Relaxed structures from a DFT study of these cases:
- Mo(C6H6)2 adsorbed on Si(100)-(2×1), with one H on each dimer atom
- the reaction Mo(C6H6)2 → Mo(C6H6)* + C6H6 on Si(100)-(2×1), with one H on each dimer atom
- the reaction Si-H* + Mo(C6H6)2 → Si-Mo(C6H6)(C6H6·H)* on Si(100)-(2×1), with one H on each dimer atom

They can include metastable forms and reference structures, such as a clean host or a free molecule. Learned potentials proposed many of the starting structures, and made any amorphous part.

A slab (C12H36MoSi56), relaxed in r2SCAN+rVV10 with the first 32 atoms held:
105
Lattice="10.8715 0 0 0 10.8715 0 0 0 30" pbc="T T F"
H 0.806 0.806 6.006
H 6.239 0.804 6
H 1.912 1.912 6.006
H 7.35 1.914 6
H 3.524 3.524 6.006
H 8.957 3.522 6
H 4.63 4.63 6.006
H 10.068 4.632 6
H 0.804 6.239 6
H 6.242 6.242 6.006
H 7.348 7.348 6.006
H 1.914 7.35 6
H 3.522 8.957 6
H 8.959 8.959 6.006
H 4.632 10.068 6
H 10.066 10.066 6.006
Si 0 0 6.928
Si 5.436 0 6.928
Si 2.718 2.718 6.928
Si 8.154 2.718 6.928
Si 0 5.436 6.928
Si 5.436 5.436 6.928
Si 2.718 8.154 6.928
Si 8.154 8.154 6.928
Si 4.077 1.359 8.287
Si 9.513 1.359 8.287
Si 1.359 4.077 8.287
Si 6.795 4.077 8.287
Si 4.077 6.795 8.287
Si 9.513 6.795 8.287
Si 1.359 9.513 8.287
Si 6.795 9.513 8.287
Si 8.132 0.023 9.644
Si 5.458 2.696 9.644
Si 10.848 2.741 9.643
Si 8.177 5.413 9.643
Si 2.694 5.46 9.643
Si 0.024 8.13 9.643
Si 5.413 8.177 9.643
Si 2.741 10.849 9.643
Si 1.359 1.359 10.916
Si 4.075 4.079 10.917
Si 6.795 6.795 10.916
Si 9.515 9.511 10.917
Si 6.795 1.359 11.083
Si 9.512 4.076 11.084
Si 1.359 6.795 11.085
Si 4.078 9.514 11.084
Si 0.002 -0.001 12.23
Si 2.716 2.72 12.23
Si 5.434 5.438 12.23
Si 8.155 8.152 12.23
Si 5.437 0.001 12.484
Si 8.153 2.717 12.484
Si 10.87 5.435 12.484
Si 2.719 8.155 12.484
Si 9.589 1.278 13.721
Si 4.001 1.44 13.721
Si 1.433 4 13.725
Si 6.714 4.153 13.72
Si 4.154 6.721 13.724
Si 9.435 6.869 13.725
Si 6.875 9.437 13.721
Si 1.285 9.591 13.724
Si 2.215 0.512 14.939
Si 0.504 2.207 14.939
Si 4.924 3.23 14.941
Si 3.222 4.933 14.937
Si 7.642 5.939 14.939
Si 5.947 7.65 14.939
Si 10.368 8.657 14.936
Si 8.666 10.36 14.941
H 2.606 0.145 16.333
H 0.113 2.574 16.333
H 5.302 2.852 16.336
H 2.831 5.324 16.324
H 8.009 5.547 16.332
H 5.579 8.04 16.333
H 10.76 8.266 16.323
H 8.288 10.738 16.337
H 0.059 5.511 16.611
H 2.647 8.097 16.62
C 0.062 5.519 17.697
C 2.631 8.087 17.706
H 1.604 4 17.872
H 4.154 6.549 17.882
H 9.411 7.059 17.858
H 1.093 9.612 17.865
C 0.937 4.663 18.409
C 10.074 6.396 18.402
C 3.485 7.211 18.419
C 1.751 8.946 18.409
Mo 1.341 6.805 19.089
C 0.954 4.686 19.825
C 10.09 6.42 19.818
C 3.457 7.19 19.835
C 1.722 8.925 19.825
H 1.637 4.043 20.369
H 4.101 6.51 20.379
H 9.444 7.105 20.355
H 1.039 9.573 20.361
C 0.094 5.564 20.53
C 2.575 8.047 20.539
H 0.12 5.595 21.613
H 2.545 8.023 21.621

A slab (C12H36MoSi56), relaxed in r2SCAN+rVV10 with the first 32 atoms held:
105
Lattice="10.8715 0 0 0 10.8715 0 0 0 30" pbc="T T F"
H 0.806 0.806 6.006
H 6.239 0.804 6
H 1.912 1.912 6.006
H 7.35 1.914 6
H 3.524 3.524 6.006
H 8.957 3.522 6
H 4.63 4.63 6.006
H 10.068 4.632 6
H 0.804 6.239 6
H 6.242 6.242 6.006
H 7.348 7.348 6.006
H 1.914 7.35 6
H 3.522 8.957 6
H 8.959 8.959 6.006
H 4.632 10.068 6
H 10.066 10.066 6.006
Si 0 0 6.928
Si 5.436 0 6.928
Si 2.718 2.718 6.928
Si 8.154 2.718 6.928
Si 0 5.436 6.928
Si 5.436 5.436 6.928
Si 2.718 8.154 6.928
Si 8.154 8.154 6.928
Si 4.077 1.359 8.287
Si 9.513 1.359 8.287
Si 1.359 4.077 8.287
Si 6.795 4.077 8.287
Si 4.077 6.795 8.287
Si 9.513 6.795 8.287
Si 1.359 9.513 8.287
Si 6.795 9.513 8.287
Si 8.131 0.025 9.644
Si 5.46 2.695 9.643
Si 10.848 2.741 9.644
Si 8.177 5.412 9.643
Si 2.696 5.459 9.643
Si 0.023 8.131 9.643
Si 5.413 8.176 9.643
Si 2.74 10.849 9.643
Si 1.358 1.359 10.918
Si 4.08 4.078 10.917
Si 6.794 6.792 10.917
Si 9.513 9.514 10.917
Si 6.798 1.362 11.085
Si 9.51 4.074 11.085
Si 1.358 6.794 11.082
Si 4.078 9.514 11.082
Si 10.87 0.001 12.234
Si 2.72 2.719 12.227
Si 5.438 5.434 12.237
Si 8.153 8.153 12.227
Si 5.438 0.003 12.481
Si 8.153 2.719 12.493
Si 10.869 5.435 12.481
Si 2.718 8.154 12.48
Si 9.591 1.281 13.734
Si 4.004 1.441 13.719
Si 1.436 4 13.716
Si 6.718 4.155 13.739
Si 4.151 6.72 13.722
Si 9.431 6.869 13.72
Si 6.872 9.437 13.716
Si 1.284 9.588 13.721
Si 2.219 0.504 14.933
Si 0.519 2.21 14.939
Si 4.919 3.231 14.947
Si 3.218 4.933 14.938
Si 7.64 5.955 14.946
Si 5.938 7.654 14.937
Si 10.367 8.654 14.934
Si 8.661 10.354 14.94
H 2.608 0.121 16.325
H 0.163 2.585 16.34
H 5.274 2.859 16.347
H 2.835 5.31 16.332
H 8.01 5.602 16.347
H 5.562 8.038 16.331
H 10.75 8.265 16.326
H 8.285 10.71 16.341
H 8.487 2.377 16.451
C 8.257 2.629 17.482
H 9.767 4.184 17.611
H 6.701 1.127 17.673
H 0.906 0.926 17.986
H 10.015 10.03 17.979
C 8.981 3.655 18.137
C 7.243 1.922 18.172
C 0.296 0.769 18.866
C 10.168 10.637 18.862
Mo 9.166 1.757 19.388
C 6.946 2.247 19.518
C 8.682 3.982 19.482
C 0.483 1.58 20.011
H 1.235 2.359 20.006
H 9.244 4.758 19.988
H 8.581 9.684 19.996
C 9.356 10.44 20.006
H 6.181 1.697 20.053
C 7.665 3.278 20.172
C 9.547 0.375 21.155
C 10.544 1.382 21.157
H 7.45 3.515 21.207
H 8.915 0.238 22.024
H 10.673 2.015 22.027

A slab (C12H36MoSi56), relaxed in r2SCAN+rVV10 with the first 32 atoms held:
105
Lattice="10.8715 0 0 0 10.8715 0 0 0 30" pbc="T T F"
H 0.806 0.806 6.006
H 6.239 0.804 6
H 1.912 1.912 6.006
H 7.35 1.914 6
H 3.524 3.524 6.006
H 8.957 3.522 6
H 4.63 4.63 6.006
H 10.068 4.632 6
H 0.804 6.239 6
H 6.242 6.242 6.006
H 7.348 7.348 6.006
H 1.914 7.35 6
H 3.522 8.957 6
H 8.959 8.959 6.006
H 4.632 10.068 6
H 10.066 10.066 6.006
Si 0 0 6.928
Si 5.436 0 6.928
Si 2.718 2.718 6.928
Si 8.154 2.718 6.928
Si 0 5.436 6.928
Si 5.436 5.436 6.928
Si 2.718 8.154 6.928
Si 8.154 8.154 6.928
Si 4.077 1.359 8.287
Si 9.513 1.359 8.287
Si 1.359 4.077 8.287
Si 6.795 4.077 8.287
Si 4.077 6.795 8.287
Si 9.513 6.795 8.287
Si 1.359 9.513 8.287
Si 6.795 9.513 8.287
Si 8.133 0.023 9.641
Si 5.456 2.699 9.64
Si 10.848 2.744 9.642
Si 8.18 5.415 9.646
Si 2.694 5.461 9.648
Si 0.029 8.126 9.646
Si 5.41 8.173 9.641
Si 2.737 10.848 9.646
Si 1.357 1.367 10.918
Si 4.077 4.079 10.92
Si 6.787 6.789 10.918
Si 9.518 9.51 10.912
Si 6.795 1.364 11.071
Si 9.534 4.095 11.087
Si 1.36 6.793 11.1
Si 4.056 9.488 11.081
Si 0.004 -0.001 12.229
Si 2.709 2.732 12.237
Si 5.425 5.439 12.246
Si 8.156 8.149 12.218
Si 5.42 10.859 12.438
Si 8.165 2.736 12.455
Si 0.029 5.432 12.526
Si 2.719 8.125 12.524
Si 9.592 1.311 13.691
Si 3.992 1.407 13.676
Si 6.731 4.149 13.706
Si 9.433 6.886 13.735
Si 6.852 9.445 13.674
Si 1.264 9.584 13.744
Si 1.51 4.025 13.791
Si 4.134 6.653 13.787
Si 2.211 0.509 14.934
Si 0.51 2.213 14.93
Si 4.969 3.149 14.888
Si 7.635 5.952 14.937
Si 5.937 7.666 14.908
Si 10.276 8.737 14.937
Si 8.598 10.429 14.887
Si 3.294 4.865 15.179
H 1.535 6.719 15.246
H 5.458 2.606 16.194
H 2.607 0.15 16.334
H 0.104 2.536 16.334
H 8.004 5.585 16.343
C 1.467 6.671 16.326
H 5.6 8.111 16.295
H 8.211 10.801 16.283
H 0.092 4.989 16.407
H 10.529 8.458 16.376
H 2.936 8.199 16.718
H 2.288 3.97 16.759
C 0.616 5.755 16.965
C 2.202 7.552 17.187
H 5.75 4.455 17.316
Mo 2.776 5.364 17.639
C 4.991 4.706 18.045
H 5.418 6.833 17.989
H 4.214 2.707 18.135
C 0.587 5.831 18.383
C 4.78 6.063 18.394
C 1.473 8.052 18.367
C 4.132 3.714 18.523
H 1.57 9.089 18.665
H 0.051 5.054 18.915
C 0.659 7.18 18.977
C 3.061 4.048 19.41
C 3.896 6.343 19.497
H 2.393 3.28 19.772
H 0.03 7.435 19.822
H 3.794 7.358 19.857
C 3.072 5.356 20
H 2.345 5.608 20.762

A slab (C12H36MoSi56), relaxed in r2SCAN+rVV10 with the first 32 atoms held:
105
Lattice="10.8715 0 0 0 10.8715 0 0 0 30" pbc="T T F"
H 0.806 0.806 6.006
H 6.239 0.804 6
H 1.912 1.912 6.006
H 7.35 1.914 6
H 3.524 3.524 6.006
H 8.957 3.522 6
H 4.63 4.63 6.006
H 10.068 4.632 6
H 0.804 6.239 6
H 6.242 6.242 6.006
H 7.348 7.348 6.006
H 1.914 7.35 6
H 3.522 8.957 6
H 8.959 8.959 6.006
H 4.632 10.068 6
H 10.066 10.066 6.006
Si 0 0 6.928
Si 5.436 0 6.928
Si 2.718 2.718 6.928
Si 8.154 2.718 6.928
Si 0 5.436 6.928
Si 5.436 5.436 6.928
Si 2.718 8.154 6.928
Si 8.154 8.154 6.928
Si 4.077 1.359 8.287
Si 9.513 1.359 8.287
Si 1.359 4.077 8.287
Si 6.795 4.077 8.287
Si 4.077 6.795 8.287
Si 9.513 6.795 8.287
Si 1.359 9.513 8.287
Si 6.795 9.513 8.287
Si 8.131 0.024 9.644
Si 5.459 2.696 9.643
Si 10.848 2.741 9.644
Si 8.176 5.413 9.643
Si 2.696 5.46 9.644
Si 0.025 8.131 9.643
Si 5.412 8.176 9.644
Si 2.741 10.847 9.643
Si 1.357 1.356 10.917
Si 4.077 4.078 10.918
Si 6.794 6.795 10.918
Si 9.516 9.515 10.916
Si 6.794 1.36 11.083
Si 9.512 4.078 11.083
Si 1.362 6.798 11.084
Si 4.074 9.511 11.084
Si 2.716 2.717 12.226
Si 5.436 5.436 12.235
Si 8.155 8.156 12.226
Si 0.002 10.87 12.236
Si 5.433 -0.001 12.481
Si 8.153 2.719 12.483
Si 0.001 5.439 12.48
Si 2.718 8.154 12.493
Si 9.587 1.285 13.723
Si 3.995 1.433 13.718
Si 1.435 4.001 13.716
Si 6.719 4.153 13.727
Si 4.156 6.716 13.732
Si 9.439 6.877 13.718
Si 6.871 9.437 13.716
Si 1.282 9.591 13.737
Si 2.204 0.518 14.945
Si 0.502 2.219 14.937
Si 4.928 3.217 14.937
Si 3.224 4.92 14.939
Si 7.655 5.944 14.936
Si 5.953 7.648 14.939
Si 10.354 8.668 14.945
Si 8.653 10.369 14.937
H 2.576 0.163 16.345
H 0.127 2.601 16.332
H 5.304 2.827 16.33
H 2.85 5.284 16.338
H 8.046 5.568 16.329
H 5.589 8.021 16.339
H 10.709 8.295 16.345
H 8.271 10.744 16.332
H 2.951 7.924 16.411
H 5.474 5.399 17.181
C 2.801 8.079 17.475
H 1.255 6.563 17.645
H 4.318 9.624 17.632
C 5.305 5.573 18.239
C 1.838 7.309 18.172
C 3.574 9.044 18.165
H 3.733 4.084 18.395
H 6.806 7.133 18.385
C 4.321 4.823 18.927
C 6.062 6.556 18.92
Mo 3.848 7.037 19.214
C 1.647 7.506 19.562
C 3.386 9.239 19.555
H 0.917 6.911 20.098
H 3.99 9.965 20.087
C 4.096 5.055 20.307
C 5.832 6.793 20.298
C 2.421 8.471 20.253
H 3.339 4.489 20.835
H 6.391 7.563 20.817
C 4.852 6.039 20.992
H 2.283 8.613 21.318
H 4.668 6.228 22.042

A slab (C12H36MoSi56), relaxed in r2SCAN+rVV10 with the first 32 atoms held:
105
Lattice="10.8715 0 0 0 10.8715 0 0 0 30" pbc="T T F"
H 0.806 0.806 6.006
H 6.239 0.804 6
H 1.912 1.912 6.006
H 7.35 1.914 6
H 3.524 3.524 6.006
H 8.957 3.522 6
H 4.63 4.63 6.006
H 10.068 4.632 6
H 0.804 6.239 6
H 6.242 6.242 6.006
H 7.348 7.348 6.006
H 1.914 7.35 6
H 3.522 8.957 6
H 8.959 8.959 6.006
H 4.632 10.068 6
H 10.066 10.066 6.006
Si 0 0 6.928
Si 5.436 0 6.928
Si 2.718 2.718 6.928
Si 8.154 2.718 6.928
Si 0 5.436 6.928
Si 5.436 5.436 6.928
Si 2.718 8.154 6.928
Si 8.154 8.154 6.928
Si 4.077 1.359 8.287
Si 9.513 1.359 8.287
Si 1.359 4.077 8.287
Si 6.795 4.077 8.287
Si 4.077 6.795 8.287
Si 9.513 6.795 8.287
Si 1.359 9.513 8.287
Si 6.795 9.513 8.287
Si 8.13 0.021 9.646
Si 5.458 2.692 9.641
Si 10.858 2.724 9.643
Si 8.169 5.435 9.64
Si 2.691 5.46 9.64
Si 0.024 8.129 9.645
Si 5.427 8.174 9.646
Si 2.733 10.851 9.65
Si 4.071 4.074 10.908
Si 9.51 9.506 10.922
Si 1.339 1.332 10.956
Si 9.515 4.086 11.033
Si 6.814 6.82 10.956
Si 6.789 1.352 11.082
Si 1.364 6.799 11.085
Si 4.09 9.516 11.066
Si 2.72 2.709 12.232
Si 5.423 5.444 12.219
Si 8.186 8.182 12.3
Si 10.829 10.84 12.288
Si 8.155 2.753 12.423
Si 10.867 5.412 12.45
Si 2.742 8.166 12.466
Si 5.438 10.853 12.493
Si 9.536 1.334 13.694
Si 4.001 1.427 13.728
Si 1.439 4.005 13.709
Si 6.704 4.145 13.681
Si 4.157 6.725 13.725
Si 9.454 6.819 13.732
Si 1.308 9.57 13.739
Si 6.879 9.451 13.785
Si 0.487 2.228 14.916
Si 4.932 3.224 14.927
Si 3.23 4.927 14.932
Si 7.632 5.9 14.93
Si 2.199 0.522 14.95
Si 5.949 7.628 14.965
Si 0.043 8.094 15.06
Si 8.233 10.861 15.113
H 1.005 7.109 15.648
H 7.27 0.906 15.803
H 10.325 0.082 16.293
H 0.121 2.606 16.317
H 5.321 2.867 16.325
H 2.859 5.289 16.333
H 7.958 5.424 16.306
H 2.559 0.167 16.358
H 5.564 7.968 16.368
C 9.472 10.293 16.498
C 10.065 8.88 16.586
H 9.42 6.83 17.174
H 0.259 9.073 17.19
C 9.268 7.891 17.337
C 8.996 10.622 17.895
H 8.927 0.798 18.168
C 8.286 8.319 18.255
C 8.178 9.696 18.568
H 7.685 7.584 18.777
H 2.574 8.734 18.87
Mo 10.353 9.065 18.894
H 7.548 10.001 19.396
H 1.356 6.667 19.488
C 1.713 8.8 19.527
H 1.771 0.106 19.611
C 1 7.633 19.823
C 1.231 10.085 19.895
C 10.67 7.742 20.613
C 0.104 10.168 20.778
H 10.121 6.85 20.891
H 10.639 0.261 21.136
C 10.335 8.995 21.201
H 9.459 9.07 21.836

A slab (C12H36MoSi56), relaxed in r2SCAN+rVV10 with the first 32 atoms held:
105
Lattice="10.8715 0 0 0 10.8715 0 0 0 30" pbc="T T F"
H 0.806 0.806 6.006
H 6.239 0.804 6
H 1.912 1.912 6.006
H 7.35 1.914 6
H 3.524 3.524 6.006
H 8.957 3.522 6
H 4.63 4.63 6.006
H 10.068 4.632 6
H 0.804 6.239 6
H 6.242 6.242 6.006
H 7.348 7.348 6.006
H 1.914 7.35 6
H 3.522 8.957 6
H 8.959 8.959 6.006
H 4.632 10.068 6
H 10.066 10.066 6.006
Si 0 0 6.928
Si 5.436 0 6.928
Si 2.718 2.718 6.928
Si 8.154 2.718 6.928
Si 0 5.436 6.928
Si 5.436 5.436 6.928
Si 2.718 8.154 6.928
Si 8.154 8.154 6.928
Si 4.077 1.359 8.287
Si 9.513 1.359 8.287
Si 1.359 4.077 8.287
Si 6.795 4.077 8.287
Si 4.077 6.795 8.287
Si 9.513 6.795 8.287
Si 1.359 9.513 8.287
Si 6.795 9.513 8.287
Si 8.13 0.024 9.643
Si 5.458 2.696 9.644
Si 10.848 2.741 9.643
Si 8.177 5.413 9.643
Si 2.696 5.458 9.644
Si 0.024 8.13 9.643
Si 5.413 8.177 9.643
Si 2.741 10.849 9.643
Si 1.358 1.358 10.917
Si 4.077 4.077 10.921
Si 6.796 6.796 10.916
Si 9.513 9.513 10.913
Si 6.794 1.36 11.084
Si 9.513 4.077 11.084
Si 1.36 6.794 11.084
Si 4.077 9.513 11.084
Si 2.716 2.716 12.233
Si 5.438 5.438 12.233
Si 8.156 8.155 12.228
Si 10.87 10.87 12.228
Si 5.435 0.001 12.484
Si 8.153 2.719 12.484
Si 0.001 5.435 12.484
Si 2.719 8.154 12.484
Si 9.588 1.28 13.72
Si 3.997 1.434 13.725
Si 1.434 3.998 13.726
Si 6.72 4.156 13.726
Si 4.157 6.72 13.725
Si 9.438 6.874 13.721
Si 6.874 9.438 13.72
Si 1.28 9.588 13.721
Si 2.207 0.503 14.941
Si 0.502 2.207 14.941
Si 4.929 3.225 14.937
Si 3.224 4.931 14.937
Si 7.651 5.947 14.942
Si 5.947 7.651 14.941
Si 10.364 8.661 14.941
Si 8.662 10.364 14.941
H 2.581 0.116 16.335
H 0.113 2.581 16.334
H 5.308 2.843 16.332
H 2.845 5.313 16.33
H 8.039 5.573 16.335
H 5.573 8.04 16.334
H 10.744 8.282 16.335
H 8.282 10.744 16.335
H 2.782 2.79 17.065
H 5.371 5.364 17.067
C 2.775 2.816 18.149
C 5.353 5.364 18.152
H 6.854 3.807 18.333
H 1.266 4.372 18.259
H 3.826 6.9 18.284
H 4.3 1.285 18.353
C 1.913 3.712 18.825
C 4.477 6.237 18.841
C 3.634 1.959 18.879
C 6.197 4.482 18.869
Mo 4.047 4.105 19.535
C 1.912 3.755 20.241
C 3.632 2 20.295
C 6.164 4.473 20.285
C 4.443 6.227 20.257
H 6.798 3.79 20.838
H 1.266 4.45 20.763
H 3.762 6.88 20.788
H 4.297 1.357 20.858
C 2.77 2.897 20.974
C 5.288 5.347 20.978
H 2.779 2.939 22.057
H 5.251 5.327 22.06

A slab (C6H30MoSi56), relaxed in r2SCAN+rVV10 with the first 32 atoms held:
93
Lattice="10.8715 0 0 0 10.8715 0 0 0 30" pbc="T T F"
H 0.806 0.806 6.005
H 6.239 0.804 6
H 1.912 1.912 6.005
H 7.35 1.914 6
H 3.524 3.524 6.005
H 8.957 3.522 6
H 4.63 4.63 6.005
H 10.068 4.632 6
H 0.804 6.239 6
H 6.242 6.242 6.005
H 7.348 7.348 6.005
H 1.914 7.35 6
H 3.522 8.957 6
H 8.959 8.959 6.005
H 4.632 10.068 6
H 10.066 10.066 6.005
Si 0 0 6.928
Si 5.436 0 6.928
Si 2.718 2.718 6.928
Si 8.154 2.718 6.928
Si 0 5.436 6.928
Si 5.436 5.436 6.928
Si 2.718 8.154 6.928
Si 8.154 8.154 6.928
Si 4.077 1.359 8.287
Si 9.513 1.359 8.287
Si 1.359 4.077 8.287
Si 6.795 4.077 8.287
Si 4.077 6.795 8.287
Si 9.513 6.795 8.287
Si 1.359 9.513 8.287
Si 6.795 9.513 8.287
Si 8.143 0.018 9.642
Si 5.447 2.697 9.638
Si 10.853 2.726 9.638
Si 8.173 5.424 9.638
Si 2.695 5.457 9.639
Si 5.417 8.177 9.64
Si 0.019 8.14 9.657
Si 2.739 10.85 9.654
Si 1.339 1.342 10.943
Si 4.067 4.076 10.924
Si 6.8 6.81 10.927
Si 6.792 1.356 11.049
Si 9.503 4.065 11.044
Si 9.526 9.536 10.955
Si 1.359 6.78 11.079
Si 4.101 9.518 11.082
Si 2.709 2.704 12.238
Si 5.436 5.44 12.23
Si 10.863 0.016 12.331
Si 8.168 8.164 12.255
Si 8.118 2.736 12.431
Si 0 5.378 12.448
Si 2.736 8.147 12.454
Si 5.495 10.863 12.482
Si 4.041 1.416 13.684
Si 1.394 3.955 13.748
Si 6.708 4.149 13.725
Si 4.158 6.732 13.711
Si 9.456 6.805 13.674
Si 1.323 9.543 13.73
Si 9.485 1.357 13.779
Si 6.941 9.474 13.795
Si 2.316 0.439 14.919
Si 0.563 2.034 14.888
Si 4.871 3.25 14.899
Si 3.187 4.948 14.908
Si 7.657 5.942 14.917
Si 5.96 7.652 14.939
Si 10.445 8.513 14.909
Si 8.862 10.27 14.97
H 2.684 0.122 16.331
H 5.14 2.91 16.324
H 2.851 5.312 16.319
H 8.048 5.599 16.32
H 5.58 7.978 16.349
H 10.804 8.119 16.305
H 6.46 1.13 16.382
Mo 9.506 1.283 16.414
H 0.102 2.435 16.371
H 10.718 0.084 16.56
H 7.222 3.508 16.72
C 7.324 1.348 16.996
C 7.744 2.692 17.195
H 7.513 10.167 17.714
C 7.917 0.298 17.772
C 8.895 2.937 17.943
H 9.284 3.946 18.001
C 9.053 0.557 18.545
C 9.604 1.866 18.579
H 10.503 2.06 19.145
H 9.55 10.622 19.067

A slab (C6H30MoSi56), relaxed in r2SCAN+rVV10 with the first 32 atoms held:
93
Lattice="10.8715 0 0 0 10.8715 0 0 0 30" pbc="T T F"
H 0.806 0.806 6.006
H 6.239 0.804 6
H 1.912 1.912 6.006
H 7.35 1.914 6
H 3.524 3.524 6.006
H 8.957 3.522 6
H 4.63 4.63 6.006
H 10.068 4.632 6
H 0.804 6.239 6
H 6.242 6.242 6.006
H 7.348 7.348 6.006
H 1.914 7.35 6
H 3.522 8.957 6
H 8.959 8.959 6.006
H 4.632 10.068 6
H 10.066 10.066 6.006
Si 0 0 6.928
Si 5.436 0 6.928
Si 2.718 2.718 6.928
Si 8.154 2.718 6.928
Si 0 5.436 6.928
Si 5.436 5.436 6.928
Si 2.718 8.154 6.928
Si 8.154 8.154 6.928
Si 4.077 1.359 8.287
Si 9.513 1.359 8.287
Si 1.359 4.077 8.287
Si 6.795 4.077 8.287
Si 4.077 6.795 8.287
Si 9.513 6.795 8.287
Si 1.359 9.513 8.287
Si 6.795 9.513 8.287
Si 8.127 0.028 9.642
Si 5.46 2.695 9.649
Si 10.861 2.736 9.64
Si 8.161 5.418 9.64
Si 2.698 5.46 9.642
Si 0.023 8.135 9.642
Si 2.742 10.849 9.642
Si 5.414 8.169 9.652
Si 1.372 1.358 10.929
Si 4.078 4.084 10.924
Si 6.775 6.775 10.948
Si 9.51 9.517 10.912
Si 9.501 4.071 11.045
Si 6.793 1.355 11.091
Si 1.371 6.806 11.077
Si 4.085 9.525 11.081
Si 0 0.001 12.234
Si 2.75 2.712 12.248
Si 8.144 8.162 12.223
Si 5.426 5.401 12.292
Si 10.832 5.456 12.422
Si 5.42 0.013 12.503
Si 8.163 2.727 12.466
Si 2.72 8.183 12.481
Si 1.33 3.969 13.637
Si 9.575 1.277 13.719
Si 9.432 6.88 13.7
Si 6.86 9.428 13.725
Si 1.29 9.608 13.733
Si 4.049 1.491 13.781
Si 6.719 4.093 13.755
Si 4.144 6.754 13.751
Si 3.01 5 14.827
Si 2.229 0.532 14.942
Si 0.491 2.2 14.942
Si 7.671 5.911 14.92
Si 10.368 8.658 14.93
Si 8.654 10.353 14.938
Si 5.971 7.624 14.978
Si 5.213 2.991 15.218
H 6.101 2.01 15.946
H 2.564 0.152 16.35
H 0.122 2.629 16.324
H 8.148 5.563 16.291
H 10.736 8.267 16.326
H 8.29 10.727 16.338
H 2.55 5.18 16.404
H 5.622 8.069 16.361
Mo 4.323 4.824 16.774
H 7.006 3.71 17.696
H 6.768 6.183 17.981
H 5.037 2.213 18.09
C 6.073 4.128 18.051
C 5.933 5.529 18.19
C 4.944 3.277 18.255
C 4.697 6.078 18.629
C 3.696 3.817 18.66
H 4.581 7.15 18.709
H 2.842 3.173 18.808
C 3.592 5.223 18.86
H 2.626 5.653 19.091
